Relaxed structures: amorphous Ge15S50Se35

A learned potential made each cell by melting and quenching, and DFT then relaxed it at 0 K.

A cell of the glass, with its volume free (Ge15S50Se35), relaxed in r2SCAN+rVV10:
100
Lattice="14.2955 0 0 0 14.2955 0 0 0 14.2955" pbc="T T T"
S 4.892 0.774 0.238
S 13.281 4.289 0.492
S 2.325 5.282 0.452
Ge 0.244 6.131 0.476
Se 0.31 12.157 0.562
S 6.948 1.215 0.743
S 10.089 3.015 0.729
Ge 11.194 4.969 0.764
Se 12.055 7.925 1.724
Se 6.773 4.546 1.768
S 11.485 11.714 1.777
S 8.128 12.364 1.761
Se 2.864 9.598 1.867
Se 9.539 10.699 2.122
S 14.182 7.491 2.22
S 6.828 2.221 2.401
Se 4.05 11.615 2.419
S 10.957 6.227 2.598
S 0.306 0.527 2.831
S 1.071 3.705 3.146
Se 2.008 1.781 3.553
Se 5.684 7.383 3.621
Se 12.254 12.313 3.727
S 10.952 0.992 3.886
Se 14.102 10.802 3.976
Ge 13.156 1.363 4.321
Se 2.057 6.494 4.365
Se 13.597 3.728 4.519
S 4.702 3.915 4.496
Se 4.742 11.345 4.61
S 6.9 10.825 4.678
Ge 4.308 6.081 5.026
Se 9.197 8.13 5.015
S 2.249 8.569 5.131
Ge 6.876 8.645 5.22
Se 8.947 5.824 5.445
Se 10.272 1.076 5.971
S 0.918 13.583 6.127
S 4.78 0.872 6.246
Se 12.934 8.224 6.182
Se 14.265 11.565 6.184
S 13.616 0.516 6.413
Ge 4.921 3.062 6.541
S 10.423 13.224 6.73
Ge 0.914 8.402 6.927
S 1.63 3.008 7.131
S 5.873 8.515 7.211
Se 11.763 4.525 7.34
Se 4.768 6.566 7.327
S 9.75 5.456 7.452
S 8.617 12.695 7.504
S 6.809 3.764 7.555
S 7.649 1.933 7.945
S 3.365 3.849 7.938
Ge 13.008 6.522 7.857
Se 4.968 12.123 8.015
S 0.972 6.483 8.053
Se 10.703 9.706 8.146
Se 1.566 10.234 8.284
Ge 4.863 0.155 8.377
Se 0.292 3.442 8.826
S 11.301 1.26 9.136
S 6.577 1.14 9.493
S 3.095 0.673 9.639
S 12.271 9.263 9.602
S 8.963 9.751 9.561
Ge 13.452 1.52 9.741
Se 8.485 13.098 9.679
S 0.185 13.805 9.805
Se 12.001 7.101 9.937
S 12.863 12.616 10.123
Se 2.441 9.189 10.3
Se 5.25 11.445 10.26
S 9.439 11.316 10.724
S 3.188 11.12 11.003
S 5.18 3.654 11.076
S 3.829 5.194 11.119
Se 9.007 3.048 11.248
Ge 10.913 1.643 11.302
Ge 3.904 1.82 11.4
Se 0.336 5.606 11.528
S 12.98 2.335 11.803
Ge 12.393 12.855 12.328
S 4.941 0.179 12.606
S 2.099 2.403 12.559
Ge 2.235 4.638 12.595
S 6.215 7.734 12.618
Se 10.366 14.074 12.664
S 0.003 7.306 12.896
Se 12.069 10.62 13.106
Ge 8.974 4.049 13.395
S 10.152 5.973 13.352
S 14.179 13.762 13.364
Se 7.784 8.954 13.549
S 14.245 10.429 13.57
Se 6.376 10.908 13.554
S 6.776 4.275 13.942
Se 3.388 8.896 14.032
S 7.892 12.394 14.023
S 4.916 7.226 14.087

A cell of the glass, with its volume free (Ge15S50Se35), relaxed in r2SCAN+rVV10:
100
Lattice="14.23 0 0 0 14.23 0 0 0 14.23" pbc="T T T"
Se 6.725 6.156 0.246
Ge 1.818 12.766 0.239
S 0.049 11.414 0.482
S 0.86 0.508 0.767
Se 10.57 10.842 0.798
Se 0.692 9.398 1.126
S 10.064 8.846 1.333
S 11.32 5.163 1.654
S 3.47 12.585 1.751
S 9.211 12.214 1.939
Se 9.772 3.653 2.053
Se 2.478 4.678 2.19
Se 13.251 4.328 2.322
Se 4.043 3.054 2.486
S 6.792 8.909 3.04
Se 11.507 8.196 3.115
Se 12.134 0.319 3.276
S 3.355 9.439 3.321
Se 2.572 11.472 3.445
S 12.508 10.01 3.612
Ge 10.446 12.902 3.674
Se 0.77 7.085 3.768
S 7.732 7.279 3.824
Se 6.237 5.638 3.855
S 2.754 6.18 3.876
Se 3.002 1.493 4.001
S 9.224 4.002 4.157
Se 13.565 5.34 4.434
S 5.741 12.957 4.444
Se 5.189 9.277 4.571
S 6.473 2.276 4.979
S 9.123 14.141 5.016
Se 11.271 11.153 5.069
Ge 4.916 0.692 5.195
Ge 10.967 1.158 5.157
S 10.777 3.395 5.338
S 5.683 5.72 6.028
S 1.141 0.581 6.465
Ge 5.428 12.249 6.564
Se 13.756 2.045 6.715
Ge 5.782 3.572 6.672
S 2.287 4.185 6.748
Se 7.937 9.878 6.813
S 3.867 10.622 6.869
S 1.655 7.891 7.016
S 11.992 0.762 7.1
S 10.817 7.856 7.18
S 14.195 9.034 7.239
Se 4.587 0.018 7.453
S 3.763 3.028 7.581
S 7.294 11.82 7.727
Se 13.362 5.325 7.859
Ge 9.856 9.596 8.2
Se 7.217 2.672 8.335
Ge 12.778 7.592 8.261
Se 1.012 12.044 8.359
S 1.366 14.199 8.416
S 11.091 11.459 8.46
Ge 1.422 5.239 8.556
S 3.033 11.169 8.669
S 10.207 4.482 8.935
S 2.238 7.317 8.901
Se 5.99 7.891 9.117
Se 8.639 5.92 9.427
Se 4.98 5.748 9.526
Ge 6.869 4.37 9.946
S 1.879 3.81 10.216
S 12.422 14.077 10.246
Se 9.395 9.193 10.473
Se 5.115 9.491 10.528
Se 13.005 7.801 10.621
S 11.091 1.324 10.678
Se 11.624 4.704 10.653
S 13.736 9.918 10.671
Ge 10.659 11.213 10.661
S 6.023 13.88 11.13
Se 0.143 0.186 11.278
S 9.187 12.556 11.659
S 6.111 3.444 11.89
S 1.498 4.976 11.93
S 12.487 10.899 11.93
Se 6.802 10.287 12.086
S 10.239 4.324 12.317
Ge 10.173 0.183 12.373
S 2.719 12.9 12.413
Ge 6.619 1.344 12.481
S 2.537 8.473 12.698
S 7.942 7.059 12.776
Ge 4.89 13.211 12.958
Se 9.918 6.345 13.246
Ge 13.557 0.794 13.41
S 1.242 3.626 13.373
S 8.627 1.32 13.496
Se 13.269 3.162 13.499
Se 4.689 5.845 13.498
S 0.693 8.08 13.611
Se 5.585 11.094 13.88
S 3.943 7.954 14.025
S 11.672 13.98 13.988
S 5.211 0.857 14.165

A cell of the glass, with its volume free (Ge15S50Se35), relaxed in r2SCAN+rVV10:
100
Lattice="14.3215 0 0 0 14.3215 0 0 0 14.3215" pbc="T T T"
Se 8.18 12.244 0.104
S 1.44 2.042 0.188
S 5.521 8.169 0.601
S 10.007 5.547 0.932
S 5.822 0.334 1.041
S 2.146 3.794 0.973
S 12.437 8.425 1.27
Se 1.227 10.519 1.642
S 9.978 0.251 1.78
S 8.753 1.899 2.102
Se 8.933 9.07 2.135
S 8.867 12.917 2.112
S 13.962 5.802 2.437
Ge 6.56 8.931 2.448
Se 4.168 0.641 2.587
Ge 13.462 9.938 2.601
S 12.144 11.76 2.609
Ge 9.282 6.782 2.652
Se 0.99 4.064 2.844
S 5.897 11.016 2.898
S 7.263 5.869 3.053
Se 4.423 2.722 3.549
Se 9.644 2.979 3.783
S 13.17 0.996 3.96
Se 0.299 13.815 3.963
Se 2.815 6.998 4.09
S 6.334 7.394 4.086
Ge 0.428 6.945 4.203
S 10.787 6.358 4.273
Se 10.987 11.568 4.457
Se 13.65 8.991 4.746
S 2.544 10.765 4.683
Ge 4.781 11.039 4.833
S 11.689 0.466 5.509
S 5.109 2.264 5.647
Ge 2.975 8.757 5.647
S 5.428 13.047 5.585
Se 1.955 0.13 5.734
Se 1.526 2.4 5.731
Se 8.75 2.066 5.758
S 14.076 5.613 5.889
S 9.454 6.426 5.884
S 7.377 12.477 5.936
S 12.073 12.887 5.935
Se 6.874 3.418 6.166
Se 5.189 9.279 6.357
S 1.792 8.409 7.5
Se 10.338 9.58 7.468
Ge 0.943 6.334 7.641
Se 10.485 7.184 7.616
Se 12.599 10.176 7.668
S 7.462 12.067 7.939
Ge 1.274 2.922 8.03
Se 2.289 12.158 8.072
S 2.494 4.814 8.233
S 13.473 3.332 8.523
Se 7.713 14.024 8.911
Se 5.441 0.394 8.982
S 13.182 13.736 9.001
S 2.167 1.407 9.407
Ge 1.064 13.751 9.371
Se 13.902 6.954 9.473
Ge 12.491 11.642 9.578
Se 7.983 9.18 9.741
S 2.721 10.8 9.819
S 10.246 1.484 10.079
Ge 13.658 4.751 10.266
Se 10.249 12.018 10.278
Se 8.506 2.767 10.515
S 4.852 3.47 10.472
Se 5.831 9.451 10.53
Se 9.115 7.306 10.649
S 11.583 4.702 11.03
S 2.849 7.208 10.97
Ge 5.493 1.441 11.122
S 13.762 10.685 11.144
S 3.164 12.149 11.252
S 1.332 13.079 11.513
Ge 11.506 2.521 11.577
S 13.418 1.355 11.714
Se 4.894 6.612 11.741
S 0.951 4.39 11.773
Se 12.312 9.059 11.79
Se 7.538 1.575 12.305
S 2.055 8.475 12.299
S 10.795 12.8 12.303
S 6.255 10.646 12.414
Se 4.572 4.43 12.478
S 3.935 0.938 12.659
Se 9.262 7.983 12.912
Ge 14.261 2.88 13.074
S 10.096 11.42 13.616
S 0.965 7.413 13.747
S 10.956 2.585 13.754
Ge 13.624 8.904 13.769
S 4.816 13.81 13.831
Se 8.366 6.045 13.897
Se 4.823 10.011 13.913
S 0.198 10.959 14.034
S 12.535 3.823 14.223

A cell of the glass, with its volume free (Ge15S50Se35), relaxed in r2SCAN+rVV10:
100
Lattice="14.1495 0 0 0 14.1495 0 0 0 14.1495" pbc="T T T"
S 11.808 8.04 0.025
S 10.415 11.583 0.061
Ge 3.736 0.014 0.179
Se 1.733 6.217 0.834
Ge 10.086 0.502 0.918
S 5.53 13.176 1.107
S 13.522 11.03 1.162
Se 1.759 13.971 1.464
S 5.47 9.769 1.557
S 7.727 5.375 1.84
Ge 12.555 9.099 1.837
S 10.084 12.598 1.819
Se 9.149 8.623 1.944
S 2.043 4.632 2.295
Se 14.012 3.878 2.351
Se 4.546 11.655 2.359
Se 9.868 2.24 2.493
Se 6.325 2.284 2.62
S 11.235 5.784 3.14
Ge 9.113 6.561 3.131
Se 14.135 7.87 3.145
S 10.755 9.564 3.107
Se 6.159 4.562 3.181
S 6.069 8.904 3.284
S 1.508 9.537 3.32
S 13.241 0.403 3.416
S 2.628 0.157 3.477
S 8.113 1.491 3.623
Se 4.447 7.528 3.891
Ge 13.668 2.463 4.237
Se 2.031 12.661 4.776
Se 2.78 8.852 4.943
S 12.778 11.286 4.852
S 2.819 2.863 4.979
S 9.563 13.059 5.082
Ge 13.849 13.229 5.115
Ge 11.144 4.931 5.212
S 8.353 6.719 5.223
Se 3.144 4.982 5.342
S 11.834 2.848 5.493
Se 8.816 4.587 5.613
S 6.078 13.653 5.708
S 1.036 2.403 5.896
Ge 11.012 11.739 6.142
S 12.024 6.464 6.579
Ge 8.089 13.506 6.725
S 10.086 9.813 6.811
S 8.11 10.35 6.836
S 12.997 0.038 7.01
Se 4.994 0.649 7.266
Se 4.528 4.57 7.326
S 9.075 1.227 7.598
S 5.66 6.36 7.611
Se 1.276 11.169 7.937
S 11.942 12.705 7.946
S 7.946 11.838 8.254
Se 11.712 5.473 8.524
Se 1.766 13.382 8.537
Se 4.09 7.615 8.712
Se 5.107 9.665 8.685
Se 4.071 13.453 8.962
Se 9.436 5.622 9.099
S 12.476 9.248 9.102
S 1.927 2.611 9.174
Se 6.913 3.22 9.312
S 8.408 1.502 9.478
S 0.584 4.125 9.531
S 8.929 7.721 9.472
Ge 0.174 10.273 9.888
Se 3.716 3.108 10.393
S 11.004 9.939 10.394
S 13.134 1.115 10.606
Se 6.59 9.744 10.597
S 1.543 8.65 10.661
Se 6.52 13.318 11.017
S 10.282 13.467 11.02
S 10.059 8.311 11.117
Ge 13.799 3.119 11.304
Se 3.064 10.129 11.348
S 10.365 3.095 11.523
Se 6.654 3.39 11.604
Se 13.814 11.864 11.562
S 5.753 11.372 11.808
Ge 11.313 1.085 11.9
S 7.463 5.479 12.06
Ge 2.93 2.002 12.344
Ge 8.489 13.234 12.334
S 2.833 13.904 12.271
Se 12.015 4.305 12.361
Se 4.379 7.102 12.525
Se 2.73 5.485 12.891
Se 13.683 8.092 12.971
S 0.987 2.868 13.074
Ge 0.197 10.371 13.345
S 6.198 6.204 13.445
S 8.56 11.249 13.366
S 8.306 0.793 13.74
Se 2.544 10.33 13.658
S 12.029 0.797 13.998
S 4.339 2.17 14.073

A cell of the glass, with its volume free (Ge15S50Se35), relaxed in r2SCAN+rVV10:
100
Lattice="14.4121 0 0 0 14.4121 0 0 0 14.4121" pbc="T T T"
S 4.254 10.806 0.035
Se 14.346 9.302 0.25
S 13.54 11.355 0.232
S 10.464 9.538 0.62
Ge 12.226 8.161 0.651
S 6.925 3.442 1.078
S 3.562 9.171 1.073
S 13.7 1.683 1.355
Ge 5.488 8.028 1.407
Se 2.779 0.056 1.898
S 4.952 0.402 1.905
S 3.257 3.597 1.919
S 13.748 5.647 2.237
Ge 5.222 2.615 2.274
Se 12.388 0.5 2.629
Se 1.333 6.492 2.579
S 5.08 6.286 2.717
S 6.95 9.097 2.718
Se 12.229 7.144 2.831
Se 9.064 12.921 2.789
S 10.759 1.978 3.078
S 4.961 11.995 3.313
S 14.318 9.772 3.842
Se 0.863 11.757 3.926
S 0.85 2.267 3.956
Ge 2.559 3.709 4.037
S 10.55 9.755 4.047
S 7.858 14.367 3.962
Ge 6.49 7.351 4.081
S 5.866 3.235 4.35
S 1.868 5.773 4.603
S 4.348 10.553 4.631
Se 8.496 6.206 4.668
Ge 9.454 11.585 4.71
Ge 6.393 12.879 4.794
Ge 12.497 10.225 5.075
Se 10.878 2.32 5.226
S 4.145 2.802 5.373
S 12.621 12.439 5.399
S 12.355 3.946 5.582
Ge 2.642 11.708 5.551
Se 3.092 14.049 5.619
S 7.509 11.142 5.687
Ge 14.227 2.735 5.864
S 5.328 7.644 5.956
Se 10.666 12.607 6.445
Se 8.913 7.57 6.552
Se 5.178 13.784 6.641
Se 14.011 0.606 6.91
Se 12.341 8.845 7.016
S 1.201 3.963 7.203
S 6.819 4.566 7.349
Ge 6.824 6.815 7.416
Se 0.198 8.691 7.422
S 2.736 10.794 7.618
S 2.115 2.443 8.259
Se 0.709 10.809 8.412
S 6.077 9.744 8.498
S 7.96 0.416 8.937
Se 0.364 1.36 9.015
Se 9.707 1.779 8.964
S 11.335 0.284 9.075
Se 14.078 5.776 9.093
Se 5.625 4.094 9.15
S 9.129 11.385 9.369
Se 12.478 3.929 9.531
Se 6.016 7.674 9.474
S 9.662 5.936 9.578
Se 6.851 11.279 9.745
Se 9.911 8.117 9.789
S 4.295 0.853 9.959
S 7.136 3.253 10.518
S 13.322 7.239 10.509
S 10.99 4.884 10.766
S 4.293 13.525 10.912
S 7.698 14.296 10.918
Se 2.146 12.732 11.022
S 11.323 13.962 10.996
Ge 9.393 12.805 11.059
Se 2.702 10.442 11.228
Se 3.515 2.474 11.392
Se 12.277 10.138 11.66
Se 8.671 8.535 11.764
Se 7.684 4.692 12.089
S 14.318 4.099 12.205
Ge 13.689 6.234 12.474
S 4.535 10.372 12.463
S 13.224 11.85 12.663
Ge 10.2 10.005 12.852
S 9.243 12.024 13.133
S 0.97 1.106 13.23
S 4.788 2.124 13.151
Se 4.494 5.934 13.506
Ge 5.935 4.01 13.564
S 11.775 6.546 13.594
Se 1.278 6.864 13.592
Se 1.482 4.449 13.792
S 6.223 7.328 13.82
S 13.476 0.838 13.851
Se 2.224 13.864 14.107

A cell of the glass, with its volume free (Ge15S50Se35), relaxed in r2SCAN+rVV10:
100
Lattice="14.5111 0 0 0 14.5111 0 0 0 14.5111" pbc="T T T"
Se 4.194 7.162 0.031
S 2.88 11.116 0.128
S 5.057 1.63 0.228
S 6.388 6.76 0.228
Se 14.18 13.612 0.194
S 7.746 10.74 0.293
S 3.297 5.218 0.533
Se 8.312 0.884 0.917
S 14.09 4.452 1.232
S 12.366 13.87 1.439
S 6.192 0.51 1.468
Ge 12.206 1.601 1.554
Se 14.435 2.362 1.881
S 9.024 4.613 1.938
Se 0.847 8.81 2.008
Se 8.115 11.726 2.222
Ge 6.618 7.561 2.294
S 8.791 8.097 2.508
S 5.223 9.294 2.505
Ge 8.962 2.467 2.571
S 1.396 12.123 3.091
S 0.685 7.051 3.249
S 10.961 1.879 3.386
Se 12.806 10.96 3.629
S 5.999 5.982 3.746
Ge 6.586 10.603 3.708
Se 0.677 14.115 3.743
Se 2.729 6.366 3.786
S 12.112 8.932 3.805
Ge 7.936 4.894 3.863
Se 2.891 0.546 4.079
S 2.506 2.67 4.144
S 5.464 12.491 4.219
S 7.577 2.733 4.316
Se 0.54 10.741 4.533
Ge 8.899 8.068 4.745
S 3.493 7.854 5.239
S 9.221 5.935 5.367
S 13.636 1.864 5.611
Se 10.876 9.004 5.664
Se 7.17 9.432 5.698
S 4.433 12.275 5.981
Ge 2.613 2.999 6.391
S 4.616 3.989 6.446
Se 10.683 14.327 6.755
S 9.984 1.949 6.875
S 2.911 7.348 7.122
Se 14.331 12.985 7.142
Ge 12.941 0.395 7.179
S 2.848 0.958 7.276
Ge 13.65 3.287 7.33
S 12.062 4.878 7.317
S 6.538 6.547 7.268
Se 1.136 4.53 7.417
S 5.464 13.282 7.441
S 13.888 8.458 7.538
Ge 4.473 5.821 7.672
Se 8.69 11.695 8.359
S 9.537 2.494 8.735
Se 6.361 11.724 8.737
S 13.215 1.78 8.941
Se 7.245 2.408 8.925
S 10.449 8.567 8.99
Se 3.036 11.686 9.115
Ge 12.546 7.713 9.185
Ge 14.497 9.876 9.199
Se 13.506 12.033 9.185
Se 2.96 1.581 9.432
Se 12.361 5.34 9.483
Ge 6.598 6.655 9.475
S 9.45 13.3 9.61
S 2.151 9.794 9.752
Se 4.559 5.542 10.028
S 6.503 8.806 10.026
S 1.641 0.065 10.337
S 8.471 5.743 10.269
S 13.513 8.792 10.896
S 2.873 13.048 10.881
S 10.148 9.006 10.953
Se 7.14 2.516 11.217
S 9.497 12.538 11.581
Se 12.513 14.402 11.703
Ge 8.842 7.354 11.772
Se 1.621 4.419 11.862
Se 6.698 0.315 12.03
Se 6.709 8.329 12.191
Se 0.109 2.669 12.31
Se 10.263 14.357 12.483
S 12.848 5.787 12.628
S 13.422 12.758 12.84
S 4.74 0.533 12.993
Se 3.465 3.981 13.225
Se 4.622 10.6 13.226
S 1.349 10.166 13.727
Ge 13.219 3.892 13.775
Se 9.574 6.38 13.812
S 6.321 11.839 13.779
Se 11.774 7.114 14
S 11.369 2.659 14.259
S 1.239 8.198 14.322
